Relaxed point defects in BiSe2Li7 (Immm)

Each is one defect in a periodic cell, named by the atoms that it adds and removes. Nearby atoms may have rearranged, and its site needn't be the most stable one. Unless it was free, the lattice is the bulk crystal's, which may come from another functional.

One Se vacancy (Bi6Li42Se11), relaxed in r2SCAN:
59
Lattice="6.8057 6.5984 3.1118 -6.8057 6.5984 3.1118 -15.88 6.5984 15.5588" pbc="T T T"
Li 0.052 2.498 1.506
Se -2.243 2.094 3.127
Bi -2.301 6.563 3.097
Li -2.212 4.218 4.621
Li -4.591 6.615 4.579
Li -0.049 6.578 4.56
Li -2.132 8.93 4.594
Li 2.199 8.925 4.599
Li -4.48 2.352 4.738
Se -4.452 4.48 6.226
Li -2.487 6.604 6.239
Li -7.088 6.652 6.201
Se -4.437 8.718 6.219
Se 0.074 8.723 6.226
Li -4.479 10.823 7.712
Li 0.079 10.869 7.727
Li -2.35 13.207 7.656
Li -6.726 4.239 7.831
Li -2.206 8.991 7.821
Li -9.134 6.604 7.926
Li -4.611 6.588 7.875
Li -6.732 8.959 7.852
Se -6.727 11.086 9.329
Se -2.209 11.111 9.334
Li -4.676 13.165 9.347
Bi -6.86 6.584 9.365
Li -11.232 8.948 10.85
Li -6.79 8.987 10.826
Li -9.127 6.347 10.87
Li -9.019 10.835 10.952
Li -4.5 10.819 10.957
Li -6.848 13.186 10.986
Se -13.532 8.724 12.447
Se -8.992 8.699 12.443
Bi -9.119 13.223 12.425
Li -11.586 6.568 12.451
Bi -4.577 13.171 12.481
Li -13.337 10.833 13.948
Li -9.031 10.863 13.924
Li -11.37 13.242 13.894
Li -6.876 13.265 13.89
Li -9.018 15.579 13.944
Li -13.678 6.711 14.136
Li -11.138 8.916 14.068
Li -15.854 9.083 14.06
Bi -15.929 6.691 15.585
Se -11.189 11.083 15.561
Li -9.206 13.16 15.576
Li -13.681 13.348 15.553
Se -11.342 15.306 15.558
Li -15.936 12.888 17.136
Li -11.55 17.407 17.055
Li -18.35 10.802 17.196
Li -13.338 10.836 17.159
Li -11.375 13.267 17.222
Li -13.722 15.557 17.21
Bi -13.675 13.165 18.633
Se -13.664 17.704 18.69
Li -15.834 17.48 20.32
